Relaxed structures from a DFT study of these cases:
- a C vacancy with N in place of Si beside it near the interface of SiO2 on the polar faces of 4H-SiC
- a C vacancy near the interface of SiO2 on the polar faces of 4H-SiC

They can include metastable forms and reference structures, such as a clean host or a free molecule. Learned potentials proposed many of the starting structures, and made any amorphous part.

A periodic cell (C90H8O63Si120, net moment 2 μB), relaxed in r2SCAN:
281
Lattice="11.0972 0 0 -0.4268 11.089 0 -0.8096 0.6209 25.9901" pbc="T T T"
C 4.061 4.636 0.495
C 4.931 1.635 0.636
C 3.171 7.625 0.617
C 7.961 1.04 0.724
C 1.885 2.381 0.746
C 0.972 5.3 0.717
C 6.159 6.863 0.688
C 8.277 9.026 0.691
C 2.317 10.559 0.745
C 10.851 0.11 0.751
C 10.014 3.05 0.773
C 7.034 3.89 0.764
C 9.184 6.066 0.803
C 0.183 8.288 0.792
C 5.304 9.816 0.771
Si 3.625 2.898 1.221
Si 2.754 5.853 1.159
Si 6.597 2.175 1.333
Si 5.74 5.131 1.281
Si 7.854 7.321 1.342
Si 4.878 8.085 1.321
Si 1.895 8.817 1.331
Si 7.034 10.32 1.258
Si 4.033 11.042 1.349
Si 1.459 0.66 1.367
Si 0.605 3.578 1.371
Si 8.739 4.318 1.377
Si -0.225 6.585 1.425
Si 9.983 9.498 1.367
Si 9.634 1.363 1.482
C 3.62 2.899 3.149
C 2.752 5.844 3.114
C 1.469 0.667 3.248
C 6.597 2.151 3.221
C 8.738 4.358 3.249
C 5.731 5.113 3.182
C 7.877 7.32 3.225
C 4.88 8.072 3.205
C 1.905 8.805 3.22
C 10.001 9.521 3.25
C 7.036 10.311 3.18
C 4.035 11.035 3.228
C 9.604 1.386 3.317
C 0.619 3.608 3.25
C -0.22 6.572 3.279
Si 6.172 0.428 3.845
Si 3.184 1.178 3.842
Si 5.311 3.389 3.825
Si 2.34 4.127 3.807
Si 7.44 5.595 3.845
Si 4.45 6.341 3.813
Si 1.498 7.072 3.842
Si 6.592 8.571 3.828
Si 0.211 1.895 3.911
Si 8.304 2.634 3.873
Si 10.448 4.843 3.882
Si 9.583 7.804 3.881
Si 3.607 9.304 3.851
Si 0.62 10.026 3.871
Si 8.727 10.751 3.889
C 6.171 0.419 5.739
C 3.183 1.173 5.745
C 8.307 2.636 5.75
C 5.316 3.386 5.724
C 2.343 4.128 5.718
C 7.446 5.597 5.738
C 4.456 6.345 5.719
C 1.495 7.073 5.74
C 6.591 8.567 5.73
C 3.607 9.3 5.745
C 0.202 1.896 5.788
C 10.448 4.849 5.763
C 9.587 7.808 5.766
C 0.622 10.029 5.768
C 8.724 10.756 5.773
Si 6.595 2.146 6.345
Si 1.483 0.668 6.399
Si 9.579 1.397 6.382
Si 3.615 2.897 6.361
Si 0.645 3.627 6.378
Si 8.734 4.363 6.365
Si 5.732 5.114 6.351
Si 2.765 5.844 6.376
Si -0.213 6.578 6.369
Si 7.866 7.329 6.36
Si 4.885 8.069 6.366
Si 1.908 8.797 6.384
Si 10.011 9.533 6.396
Si 7.013 10.281 6.39
Si 4.035 11.024 6.368
C 6.606 2.147 8.217
C 8.741 4.362 8.245
C 5.731 5.118 8.236
C -0.208 6.582 8.247
C 7.863 7.339 8.239
C 1.48 0.671 8.292
C 9.573 1.395 8.26
C 3.615 2.897 8.257
C 0.656 3.623 8.262
C 2.765 5.84 8.277
C 4.885 8.069 8.266
C 1.907 8.796 8.277
C 10.01 9.539 8.283
C 7.007 10.289 8.286
C 4.028 11.012 8.264
Si 4.905 1.658 8.839
Si 7.001 3.872 8.829
Si 9.166 6.119 8.83
Si 7.858 0.932 8.914
Si 1.934 2.396 8.928
Si 10.048 3.107 8.853
Si 4.043 4.607 8.917
Si 1.059 5.344 8.912
Si 6.164 6.839 8.89
Si 3.188 7.564 8.919
Si 0.196 8.302 8.905
Si 8.291 9.056 8.906
Si 5.3 9.793 8.924
Si 2.328 10.52 8.915
Si -0.668 11.272 8.912
C 10.074 3.094 10.718
C 6.996 3.882 10.68
C 9.162 6.127 10.681
C 7.787 0.962 10.83
C 1.996 2.385 10.837
C 4.06 4.592 10.824
C 1.059 5.335 10.825
C 6.162 6.851 10.791
C 3.188 7.556 10.828
C 0.181 8.291 10.797
C 8.279 9.067 10.803
C 5.281 9.811 10.833
C 2.29 10.499 10.805
C -0.694 11.288 10.807
Si 8.749 4.36 11.111
Si 1.467 0.674 11.421
Si 5.776 5.112 11.399
Si -0.258 6.557 11.406
Si 7.878 7.312 11.396
Si 1.883 8.779 11.433
Si 10.003 9.549 11.406
Si 9.549 1.444 11.464
Si 6.505 2.258 11.488
Si 0.649 3.609 11.467
Si 2.771 5.822 11.465
Si 4.886 8.071 11.478
Si 6.99 10.302 11.451
Si 3.948 10.972 11.549
Si 3.746 2.852 11.564
C 8.738 4.334 12.836
C 1.475 0.672 13.281
C 5.817 5.079 13.287
C -0.288 6.529 13.309
C 7.899 7.274 13.294
C 1.87 8.785 13.31
C 10.01 9.559 13.276
C 7.009 10.282 13.34
C 9.575 1.452 13.438
C 6.611 2.177 13.423
C 0.573 3.617 13.419
C 2.785 5.847 13.372
C 4.913 8.051 13.421
C 3.595 2.913 13.52
C 4.003 10.953 13.461
Si 7.639 5.44 13.811
Si 8.353 2.878 13.899
Si 10.198 4.788 13.861
Si 4.553 6.295 13.941
Si 1.418 7.06 13.912
Si 9.593 7.814 13.861
Si 0.611 10.039 13.902
Si 8.72 10.777 13.942
Si 6.159 0.422 13.989
Si 3.159 1.14 13.997
Si 0.221 1.867 14.003
Si 5.352 3.416 14.008
Si 6.656 8.526 13.976
Si 2.25 4.186 14.065
Si 3.545 9.196 14.067
C 8.726 4.412 15.162
H 1.26 7.125 15.36
O 9.533 7.948 15.494
O 6.049 0.428 15.605
O 2.941 1.024 15.627
O 5.533 3.643 15.636
O 4.778 6.167 15.575
O 6.982 8.564 15.61
O 0.66 10.206 15.55
O 8.726 10.521 15.576
O 0.412 1.652 15.667
O 1.982 4.477 15.68
O 3.306 8.908 15.68
Si 8.48 9.009 16.146
Si 1.513 0.54 16.244
H 8.708 4.454 16.248
Si 5.179 4.928 16.555
H 10.388 1.757 17.103
Si 2.384 5.12 17.121
O 2.419 6.736 17.133
Si 3.063 8.228 17.145
Si 6.214 0.742 17.165
O 7.441 1.778 17.325
O 3.87 4.567 17.433
O 6.26 5.307 17.689
O 8.744 8.961 17.715
O 4.878 1.451 17.766
O 4.529 8.164 17.814
O 1.207 11.501 17.845
O 6.069 10.397 17.883
O 10.008 1.538 17.965
O 2.08 9.101 18.093
O 1.483 4.558 18.342
Si 8.595 2.156 18.392
O 8.706 3.779 18.522
O 8.942 6.484 18.709
Si 5.566 9.059 18.655
Si 8.382 7.989 18.952
Si 1.468 10.326 18.958
O 6.77 8.063 19.064
Si 4.554 2.213 19.163
O 2.99 2.593 19.298
Si 5.877 5.043 19.284
O 5.487 3.483 19.426
Si 8.696 5.079 19.492
Si 1.874 3.689 19.669
O 0.051 10.018 19.66
O 8.147 1.455 19.783
H 4.824 5.928 19.772
O 4.84 9.551 19.998
O 0.523 2.98 20.218
O 7.227 5.231 20.159
O 2.494 10.674 20.185
O 4.966 1.161 20.311
O 9.037 8.591 20.288
O 9.806 4.869 20.642
Si 4.048 10.764 20.687
Si 10.08 9.697 20.827
O 2.425 4.65 20.884
Si 8.657 1.171 21.284
Si -0.523 3.602 21.304
O 9.243 10.993 21.318
O 9.506 2.483 21.735
O 1.048 6.706 21.749
O -0.237 9.035 22.084
O 7.341 0.932 22.215
Si 1.644 5.255 22.177
O 4.509 10.664 22.238
O 0.402 4.227 22.504
Si 0.191 7.643 22.755
Si 5.616 11.523 23.072
O 9.962 6.799 23.195
O 2.528 5.523 23.506
O 5.22 1.576 23.832
O 1.14 7.918 24.045
O 8.831 4.463 24.091
O 4.099 3.703 24.212
O 9.771 2.035 24.311
O 5.082 5.99 24.302
O 3.936 8.181 24.259
O 6.678 8.248 24.267
O 2.388 10.116 24.324
O 8.707 10.378 24.322
O 6.158 10.654 24.31
O -0.001 11.235 24.322
O 2.618 1.584 24.356
Si 9.589 5.879 24.464
Si 3.678 5.181 24.6
Si 4.069 2.208 24.743
Si 5.323 7.514 24.81
Si 2.442 8.561 24.758
Si 7.317 9.671 24.829
Si 1.498 11.318 24.893
Si 9.633 11.626 24.877
Si 8.8 3.123 25.036
O 7.449 2.139 25.315
O -0.094 5.665 25.277
O 8.549 6.768 25.345
H 0.993 3.013 25.641
H 6.257 4.5 25.659
H -0.648 8.862 25.686
H 4.462 10.447 25.669

A periodic cell (C90H8O63Si120, charge -1, net moment 1 μB), relaxed in r2SCAN:
281
Lattice="11.0972 0 0 -0.4268 11.089 0 -0.8096 0.6209 25.9901" pbc="T T T"
C 4.05 4.647 0.488
C 4.92 1.644 0.631
C 3.16 7.638 0.614
C 10.837 0.12 0.749
C 7.948 1.05 0.723
C 1.872 2.391 0.739
C 0.959 5.311 0.713
C 6.147 6.875 0.686
C 8.264 9.037 0.692
C 2.306 10.571 0.741
C 9.998 3.061 0.768
C 7.02 3.9 0.761
C 9.171 6.076 0.802
C 0.171 8.299 0.789
C 5.292 9.826 0.769
Si 3.612 2.909 1.218
Si 2.742 5.866 1.156
Si 6.584 2.185 1.336
Si 5.727 5.142 1.282
Si 7.842 7.332 1.345
Si 4.867 8.097 1.324
Si 1.884 8.829 1.331
Si 7.021 10.331 1.264
Si 4.022 11.053 1.349
Si 1.446 0.671 1.365
Si 0.591 3.587 1.366
Si 8.724 4.327 1.379
Si -0.237 6.595 1.423
Si 9.971 9.509 1.37
Si 9.619 1.374 1.484
C 3.606 2.911 3.139
C 2.739 5.859 3.102
C 1.453 0.678 3.241
C 6.582 2.161 3.218
C 0.601 3.618 3.238
C 8.722 4.367 3.247
C 5.717 5.126 3.177
C 7.864 7.331 3.224
C 4.867 8.084 3.205
C 1.893 8.817 3.216
C 9.987 9.531 3.248
C 7.021 10.323 3.182
C 4.023 11.046 3.224
C 9.588 1.397 3.316
C -0.234 6.583 3.274
Si 3.17 1.188 3.839
Si 5.299 3.401 3.824
Si 2.321 4.144 3.793
Si 7.427 5.606 3.847
Si 4.437 6.354 3.814
Si 1.485 7.084 3.841
Si 6.58 8.583 3.834
Si 6.157 0.442 3.855
Si 0.196 1.905 3.91
Si 8.286 2.643 3.882
Si 10.432 4.854 3.881
Si 9.57 7.814 3.884
Si 3.595 9.318 3.858
Si 0.607 10.036 3.872
Si 8.713 10.761 3.895
C 6.156 0.432 5.745
C 3.167 1.185 5.729
C 5.301 3.399 5.713
C 2.316 4.153 5.683
C 7.435 5.608 5.734
C 4.445 6.358 5.717
C 1.482 7.088 5.734
C 6.58 8.579 5.733
C 3.596 9.318 5.748
C 0.186 1.906 5.782
C 8.285 2.644 5.757
C 10.43 4.861 5.756
C 9.575 7.817 5.764
C 0.609 10.038 5.762
C 8.711 10.765 5.774
Si 3.584 2.922 6.328
Si 1.471 0.677 6.394
Si 9.563 1.408 6.389
Si 6.566 2.157 6.374
Si 0.63 3.641 6.368
Si 8.718 4.371 6.371
Si 5.723 5.123 6.353
Si 2.752 5.855 6.369
Si -0.224 6.587 6.37
Si 7.856 7.338 6.366
Si 4.873 8.084 6.374
Si 1.899 8.81 6.388
Si 10 9.542 6.4
Si 6.999 10.294 6.401
Si 4.019 11.048 6.39
C 6.559 2.157 8.245
C 3.557 2.945 8.166
C 0.634 3.635 8.243
C 8.728 4.367 8.247
C 5.729 5.126 8.231
C -0.214 6.587 8.244
C 7.858 7.344 8.241
C 1.468 0.672 8.277
C 9.555 1.401 8.262
C 2.756 5.856 8.264
C 4.88 8.089 8.271
C 1.901 8.805 8.277
C 10.002 9.543 8.283
C 6.996 10.301 8.294
C 4.01 11.05 8.276
Si 6.99 3.868 8.846
Si 9.161 6.12 8.834
Si 7.833 0.949 8.926
Si 4.794 1.751 8.92
Si 1.916 2.405 8.898
Si 10.04 3.113 8.853
Si 4.033 4.608 8.892
Si 1.059 5.345 8.906
Si 6.156 6.846 8.895
Si 3.185 7.57 8.919
Si 0.195 8.306 8.905
Si 8.283 9.063 8.911
Si 5.28 9.829 8.935
Si 2.328 10.532 8.924
Si -0.675 11.277 8.912
C 10.097 3.085 10.716
C 7.024 3.866 10.699
C 9.177 6.119 10.684
C 7.816 0.955 10.845
C 2.007 2.352 10.793
C 4.099 4.518 10.788
C 1.08 5.319 10.815
C 6.168 6.846 10.794
C 3.205 7.527 10.826
C 0.195 8.282 10.795
C 8.285 9.058 10.806
C 5.276 9.847 10.847
C 2.312 10.487 10.813
C -0.681 11.273 10.806
Si 8.772 4.348 11.121
Si 3.949 2.562 11.286
Si 1.486 0.665 11.412
Si 5.783 5.083 11.395
Si -0.234 6.543 11.401
Si 7.888 7.301 11.398
Si 1.906 8.763 11.432
Si 10.014 9.539 11.404
Si 9.575 1.436 11.465
Si 0.695 3.581 11.454
Si 2.813 5.758 11.45
Si 4.892 8.078 11.478
Si 7 10.3 11.458
Si 6.577 2.233 11.569
Si 3.952 11.034 11.602
C 8.771 4.318 12.847
C 1.504 0.658 13.28
C 5.841 5.06 13.289
C -0.26 6.517 13.304
C 7.921 7.261 13.296
C 1.893 8.766 13.311
C 10.03 9.544 13.275
C 7.031 10.271 13.348
C 9.606 1.44 13.441
C 0.61 3.599 13.408
C 2.817 5.818 13.356
C 4.931 8.037 13.424
C 6.67 2.17 13.488
C 3.642 2.876 13.542
C 4.023 10.931 13.502
Si 7.666 5.423 13.813
Si 8.396 2.87 13.932
Si 10.241 4.774 13.857
Si 4.575 6.273 13.932
Si 1.453 7.031 13.897
Si 9.619 7.799 13.857
Si 0.636 10.026 13.895
Si 8.745 10.767 13.941
Si 6.182 0.409 14.009
Si 3.191 1.143 14.011
Si 0.253 1.854 13.995
Si 5.362 3.393 14.016
Si 2.313 4.136 14.037
Si 6.675 8.512 13.974
Si 3.565 9.182 14.076
C 8.783 4.415 15.171
H 1.301 7.09 15.346
O 9.555 7.934 15.494
O 0.666 10.183 15.548
O 6.076 0.381 15.629
O 2.955 0.987 15.645
O 5.585 3.646 15.649
O 4.785 6.159 15.576
O 7 8.549 15.613
O 8.748 10.507 15.578
O 0.425 1.635 15.667
O 2.006 4.466 15.66
O 3.315 8.884 15.69
Si 8.5 8.995 16.139
Si 1.522 0.517 16.238
H 8.771 4.47 16.257
Si 5.196 4.922 16.552
H 10.401 1.743 17.092
Si 2.4 5.097 17.099
Si 3.07 8.207 17.148
Si 6.222 0.731 17.176
O 2.429 6.715 17.152
O 7.448 1.77 17.334
O 3.886 4.551 17.434
O 6.262 5.314 17.704
O 8.751 8.949 17.714
O 4.886 1.453 17.764
O 4.534 8.154 17.826
O 1.202 11.48 17.845
O 6.069 10.4 17.926
O 10.022 1.544 17.962
O 2.087 9.079 18.102
O 1.493 4.532 18.323
Si 8.606 2.152 18.389
O 8.709 3.774 18.532
O 8.945 6.478 18.717
Si 5.566 9.049 18.671
Si 8.385 7.984 18.951
Si 1.472 10.31 18.954
O 6.775 8.057 19.078
Si 4.56 2.207 19.162
O 2.996 2.581 19.314
Si 5.875 5.039 19.289
O 5.49 3.478 19.441
Si 8.694 5.074 19.498
Si 1.877 3.683 19.658
O 0.057 10.008 19.666
O 8.161 1.45 19.782
H 4.823 5.92 19.789
O 4.834 9.524 20.02
O 0.526 2.978 20.215
O 7.226 5.226 20.168
O 2.496 10.666 20.185
O 4.977 1.145 20.302
O 9.04 8.586 20.29
O 9.804 4.864 20.648
Si 4.049 10.754 20.687
Si 10.081 9.693 20.828
O 2.42 4.654 20.873
Si 8.661 1.168 21.284
Si -0.519 3.598 21.301
O 9.244 10.987 21.323
O 9.513 2.477 21.737
O 1.038 6.705 21.746
O -0.239 9.036 22.09
O 7.34 0.935 22.212
Si 1.642 5.255 22.168
O 4.505 10.668 22.241
O 0.405 4.223 22.502
Si 0.185 7.641 22.757
Si 5.611 11.533 23.07
O 9.951 6.801 23.192
O 2.527 5.528 23.496
O 5.212 1.589 23.821
O 1.135 7.914 24.045
O 8.817 4.468 24.085
O 4.095 3.713 24.21
O 2.613 1.591 24.349
O 9.754 2.044 24.31
O 5.072 6.003 24.298
O 3.926 8.194 24.257
O 6.666 8.262 24.265
O 2.367 10.122 24.315
O 8.697 10.387 24.322
O 6.15 10.669 24.311
O -0.013 11.253 24.319
Si 9.574 5.885 24.462
Si 3.67 5.19 24.598
Si 4.063 2.217 24.741
Si 5.311 7.526 24.811
Si 2.431 8.57 24.759
Si 7.306 9.683 24.833
Si 1.487 11.329 24.891
Si 9.621 11.637 24.88
Si 8.783 3.132 25.036
O 7.432 2.15 25.311
O -0.108 5.675 25.271
O 8.531 6.773 25.34
H 0.98 3.022 25.633
H 6.243 4.508 25.657
H -0.661 8.876 25.684
H 4.452 10.456 25.667

A periodic cell (C90H8O63Si120, charge -4), relaxed in r2SCAN:
281
Lattice="11.0972 0 0 -0.4268 11.089 0 -0.8096 0.6209 25.9901" pbc="T T T"
C 4.051 4.649 0.478
C 4.926 1.647 0.621
C 3.164 7.649 0.615
C 10.841 0.119 0.739
C 7.954 1.064 0.725
C 1.887 2.398 0.729
C 9.998 3.075 0.749
C 0.968 5.31 0.719
C 6.158 6.874 0.679
C 8.271 9.043 0.686
C 2.306 10.582 0.745
C 7.017 3.908 0.761
C 9.172 6.079 0.802
C 0.174 8.303 0.791
C 5.297 9.828 0.769
Si 3.624 2.912 1.22
Si 2.76 5.87 1.168
Si 6.578 2.194 1.343
Si 5.718 5.144 1.294
Si 7.844 7.339 1.349
Si 4.878 8.094 1.336
Si 1.884 8.836 1.333
Si 7.029 10.333 1.283
Si 4.027 11.059 1.349
Si 1.437 0.689 1.373
Si 0.594 3.573 1.372
Si 8.725 4.328 1.369
Si -0.235 6.599 1.428
Si 9.971 9.517 1.374
Si 9.642 1.379 1.485
C 3.602 2.904 3.146
C 2.744 5.85 3.105
C 1.458 0.666 3.246
C 6.578 2.155 3.215
C 0.601 3.615 3.236
C 8.725 4.357 3.241
C 5.719 5.122 3.184
C 7.866 7.323 3.227
C 4.868 8.083 3.209
C 1.896 8.808 3.215
C 7.023 10.307 3.188
C 4.028 11.044 3.221
C 9.582 1.396 3.316
C -0.235 6.583 3.272
C 9.988 9.532 3.254
Si 3.169 1.174 3.839
Si 5.301 3.39 3.812
Si 2.313 4.136 3.793
Si 7.43 5.594 3.846
Si 4.437 6.35 3.801
Si 1.487 7.069 3.836
Si 6.576 8.578 3.827
Si 6.168 0.428 3.852
Si 0.193 1.897 3.881
Si 8.282 2.625 3.881
Si 10.438 4.847 3.873
Si 9.572 7.808 3.878
Si 3.599 9.312 3.856
Si 0.613 10.028 3.869
Si 8.704 10.765 3.887
C 6.154 0.409 5.747
C 3.167 1.159 5.733
C 5.299 3.375 5.711
C 2.319 4.126 5.687
C 7.436 5.587 5.735
C 4.445 6.334 5.714
C 1.482 7.064 5.732
C 6.581 8.552 5.736
C 3.595 9.291 5.748
C 0.186 1.882 5.773
C 8.285 2.625 5.759
C 10.431 4.839 5.752
C 9.574 7.796 5.765
C 0.608 10.012 5.764
C 8.711 10.743 5.775
Si 3.585 2.897 6.326
Si 5.723 5.1 6.347
Si 1.469 0.654 6.388
Si 9.564 1.388 6.383
Si 6.568 2.138 6.37
Si 0.63 3.616 6.36
Si 8.72 4.352 6.367
Si 2.751 5.832 6.364
Si -0.223 6.565 6.364
Si 7.855 7.317 6.364
Si 4.873 8.06 6.37
Si 1.898 8.785 6.384
Si 9.999 9.521 6.397
Si 6.998 10.274 6.397
Si 4.017 11.021 6.385
C 6.561 2.145 8.248
C 3.563 2.923 8.169
C 0.638 3.616 8.24
C 8.736 4.354 8.247
C 5.733 5.113 8.226
C -0.212 6.569 8.244
C 7.86 7.33 8.246
C 1.466 0.652 8.273
C 9.558 1.388 8.263
C 2.759 5.836 8.261
C 4.878 8.071 8.272
C 1.9 8.782 8.278
C 10.001 9.528 8.288
C 6.995 10.287 8.295
C 4.007 11.029 8.276
Si 6.998 3.864 8.846
Si 9.165 6.107 8.834
Si 7.835 0.938 8.928
Si 4.807 1.716 8.895
Si 1.917 2.383 8.903
Si 10.045 3.099 8.854
Si 4.04 4.593 8.899
Si 1.064 5.325 8.902
Si 6.156 6.83 8.894
Si 3.184 7.548 8.919
Si 0.194 8.287 8.904
Si 8.281 9.051 8.91
Si 5.279 9.811 8.935
Si 2.317 10.509 8.923
Si -0.674 11.264 8.913
C 10.105 3.081 10.719
C 7.062 3.902 10.695
C 9.187 6.12 10.688
C 7.812 0.963 10.848
C 2.015 2.327 10.783
C 4.113 4.507 10.776
C 1.086 5.302 10.816
C 6.17 6.845 10.796
C 3.2 7.508 10.83
C 0.184 8.261 10.798
C 8.276 9.057 10.807
C 5.26 9.841 10.847
C 2.269 10.439 10.811
C -0.688 11.262 10.81
Si 4.152 2.354 11.126
Si 8.789 4.352 11.12
Si 1.485 0.657 11.408
Si 0.724 3.551 11.445
Si 5.778 5.077 11.386
Si 2.831 5.72 11.445
Si -0.228 6.527 11.399
Si 7.887 7.298 11.391
Si 1.892 8.739 11.425
Si 10.007 9.528 11.396
Si 6.983 10.307 11.446
Si 9.569 1.429 11.454
Si 6.543 2.286 11.54
Si 4.888 8.074 11.465
Si 3.893 11.052 11.561
C 8.78 4.313 12.849
C 1.508 0.647 13.291
C 5.84 5.052 13.295
C -0.255 6.505 13.309
C 7.92 7.254 13.296
C 1.89 8.754 13.312
C 10.024 9.533 13.272
C 7.026 10.266 13.345
C 9.607 1.432 13.441
C 0.618 3.585 13.414
C 2.816 5.8 13.365
C 4.927 8.03 13.42
C 6.671 2.174 13.493
C 4.02 10.931 13.49
C 3.634 2.883 13.785
Si 7.666 5.413 13.808
Si 9.619 7.786 13.849
Si 8.392 2.859 13.924
Si 10.251 4.759 13.856
Si 4.571 6.264 13.921
Si 1.46 7.02 13.895
Si 0.629 10.012 13.888
Si 8.74 10.762 13.927
Si 6.174 0.414 13.986
Si 3.199 1.14 14.046
Si 0.257 1.843 13.986
Si 6.668 8.507 13.959
Si 5.361 3.387 14.053
Si 2.313 4.123 14.08
Si 3.567 9.189 14.055
C 8.793 4.407 15.17
H 1.31 7.097 15.345
O 9.548 7.923 15.494
O 6.073 0.377 15.62
O 4.768 6.167 15.578
O 6.992 8.543 15.611
O 0.611 10.143 15.554
O 8.739 10.501 15.575
O 2.954 0.856 15.677
O 0.428 1.617 15.672
O 5.703 3.691 15.684
O 1.903 4.528 15.687
O 3.315 8.888 15.683
Si 8.492 8.987 16.122
Si 1.496 0.47 16.233
H 8.779 4.465 16.256
Si 5.199 4.939 16.55
H 10.402 1.755 17.069
Si 2.384 5.114 17.101
Si 3.077 8.219 17.134
Si 6.213 0.744 17.154
O 2.439 6.731 17.189
O 7.446 1.771 17.332
O 3.869 4.531 17.396
O 4.884 1.478 17.749
O 6.217 5.373 17.74
O 8.737 8.945 17.706
O 4.544 8.167 17.814
O 10.026 1.591 17.95
O 6.058 10.424 17.934
O 1.153 11.465 17.853
O 2.108 9.093 18.11
Si 8.599 2.161 18.383
O 1.498 4.566 18.352
O 8.668 3.783 18.55
O 8.917 6.481 18.729
Si 5.556 9.069 18.666
Si 8.371 7.995 18.95
Si 1.464 10.31 18.956
Si 4.548 2.22 19.147
O 6.764 8.084 19.096
O 2.982 2.586 19.308
Si 5.844 5.061 19.312
O 5.467 3.496 19.444
Si 8.665 5.081 19.515
Si 1.874 3.696 19.669
O 0.055 9.981 19.67
O 8.17 1.442 19.773
H 4.79 5.924 19.838
O 4.805 9.533 20.008
O 0.516 2.994 20.215
O 7.2 5.241 20.19
O 2.48 10.686 20.191
O 4.968 1.153 20.281
O 9.032 8.588 20.289
O 9.785 4.87 20.654
Si 4.037 10.768 20.687
Si 10.08 9.685 20.837
O 2.426 4.646 20.891
Si 8.657 1.165 21.282
Si -0.528 3.607 21.309
O 9.247 10.989 21.311
O 9.507 2.479 21.722
O 1.035 6.7 21.744
O -0.239 9.028 22.089
O 7.328 0.936 22.19
Si 1.645 5.256 22.186
O 4.507 10.678 22.229
O 0.403 4.224 22.5
Si 0.193 7.637 22.772
Si 5.606 11.542 23.078
O 9.955 6.806 23.19
O 2.527 5.528 23.501
O 5.195 1.6 23.797
O 8.85 4.469 24.049
O 1.157 7.92 24.033
O 4.098 3.718 24.185
O 6.66 8.275 24.245
O 2.608 1.598 24.332
O 9.736 2.038 24.295
O 5.066 6.017 24.273
O 3.932 8.215 24.253
O 2.36 10.134 24.302
O 8.69 10.395 24.294
O 6.153 10.675 24.301
O -0.013 11.261 24.31
Si 9.579 5.886 24.471
Si 3.676 5.19 24.616
Si 4.055 2.227 24.749
Si 5.313 7.533 24.818
Si 2.44 8.589 24.777
Si 7.309 9.687 24.839
Si 1.485 11.34 24.905
Si 9.619 11.638 24.886
Si 8.775 3.142 25.033
O 7.414 2.183 25.29
O -0.098 5.694 25.263
O 8.528 6.776 25.331
H 0.995 3.032 25.624
H 6.246 4.512 25.658
H -0.661 8.88 25.686
H 4.455 10.463 25.668
